Relaxed surfaces of Tm3O4F (C2/c)

Miller indices refer to the conventional cell with roughly a = 16.5 Å, b = 10.4 Å, c = 10.4 Å, beta = 108.4°. A slab's termination, or an adsorbate's site, needn't be the most stable one. Unless it was free, the lattice is the bulk crystal's, which may come from another functional.

A (111) slab (16 F, 64 O and 48 Tm atoms), relaxed in r2SCAN:
128
Lattice="9.8074 0 0 2.6979 14.5028 0 0 0 26.2736" pbc="T T F"
F 4.895 2.786 7.521
F 5.606 6.378 7.552
O 7.621 0.393 7.652
F 6.884 13.802 7.657
O 8.537 3.871 7.921
O 2.786 8.636 8.149
O 9.458 11.222 8.057
O 1.351 1.84 8.188
O 9.223 7.735 8.215
O 6.438 9.959 8.191
O 1.953 5.193 8.282
Tm 5.703 0.841 8.527
Tm 6.439 4.263 8.489
Tm 10.637 9.438 8.516
Tm 8.989 1.842 8.619
Tm 9.627 5.598 8.573
Tm 3.533 6.594 8.647
Tm 10.721 12.965 8.553
Tm 7.115 7.95 8.677
Tm 7.442 11.767 8.74
Tm 2.916 3.245 8.81
Tm 4.303 10.266 8.839
Tm 4.86 14.435 8.767
O 5.254 12.294 9.213
F 5 8.12 9.329
O 2.203 11.192 9.272
O 12.403 14.199 9.37
O 3.764 1.221 9.548
O 4.533 4.707 9.489
O 7.449 5.865 9.461
O 6.77 2.393 9.587
O 8.944 13.521 9.636
O 10.458 9.123 10.633
O 9.924 5.612 10.7
O 9.271 2.159 10.83
O 3.289 6.822 10.802
O 7.084 8.293 10.844
O 2.528 3.334 10.923
O 7.471 11.396 10.902
F 4.751 14.339 10.902
O 4.393 10.225 10.96
Tm 2.175 10.786 11.41
Tm 9.714 0.076 11.485
Tm 7.804 6.174 11.538
Tm 5.441 12.185 11.487
Tm 11.048 7.243 11.603
Tm 4.925 8.165 11.559
Tm 3.53 1.456 11.741
Tm 4.047 4.817 11.65
Tm 8.585 9.674 11.748
Tm 7.227 2.381 11.79
Tm 8.805 13.103 11.798
Tm 10.378 3.717 11.865
O 7.633 0.196 12.142
O 5.109 2.889 12.143
O 10.011 11.371 12.229
O 3.291 12.547 12.173
O 6.858 13.907 12.223
O 5.731 6.188 12.349
F 2.649 8.819 12.388
F 1.422 1.536 12.497
O 8.258 4.227 12.54
F 1.971 5.349 12.539
O 9.076 7.586 12.59
O 4.867 8.51 13.684
F 2.164 10.747 13.735
O 5.685 11.869 13.734
F 0.016 0.058 13.777
F 1.487 7.277 13.886
O 8.212 9.908 13.925
O 3.932 4.725 14.045
O 3.612 1.397 14.132
O 7.085 2.189 14.051
O 0.845 3.549 14.101
O 8.834 13.207 14.131
Tm 3.565 12.379 14.409
Tm 7.715 0.137 14.533
Tm 5.139 2.993 14.476
Tm 5.358 6.422 14.526
Tm 6.716 13.715 14.484
Tm 9.896 11.279 14.624
Tm 9.018 7.931 14.715
Tm 2.895 8.854 14.67
Tm 6.139 9.922 14.736
Tm 1.531 1.517 14.788
Tm 8.502 3.911 14.786
Tm 1.96 5.31 14.864
O 9.55 5.871 15.313
F 9.192 1.757 15.372
O 6.472 4.7 15.371
O 6.859 7.803 15.43
O 11.415 12.763 15.35
O 4.672 13.938 15.444
O 10.654 9.274 15.471
O 3.486 6.973 15.641
O 4.019 10.484 15.573
O 4.999 2.575 16.638
O 7.481 0.372 16.726
O 7.173 13.703 16.686
O 6.494 10.231 16.813
O 9.41 11.389 16.784
O 1.54 1.898 16.903
F 8.943 7.976 16.944
O 1.932 4.904 17.001
O 8.689 3.802 17.06
Tm 9.64 5.83 17.434
Tm 9.083 1.661 17.507
Tm 6.501 4.329 17.534
Tm 11.027 12.851 17.464
Tm 6.828 8.146 17.597
Tm 10.411 9.502 17.627
Tm 5.542 0.752 17.746
Tm 3.222 3.132 17.72
Tm 4.316 10.498 17.7
Tm 4.954 14.255 17.654
Tm 3.306 6.658 17.758
Tm 7.505 11.833 17.785
O 2.183 10.903 17.992
O 7.505 6.137 18.082
O 11.157 7.46 18.125
O 4.72 8.361 18.058
O 2.785 14.256 18.086
O 4.485 4.874 18.217
O 5.406 12.225 18.353
O 3.624 1.2 18.622
F 7.059 2.294 18.617
F 8.337 9.718 18.721
F 9.048 13.311 18.752
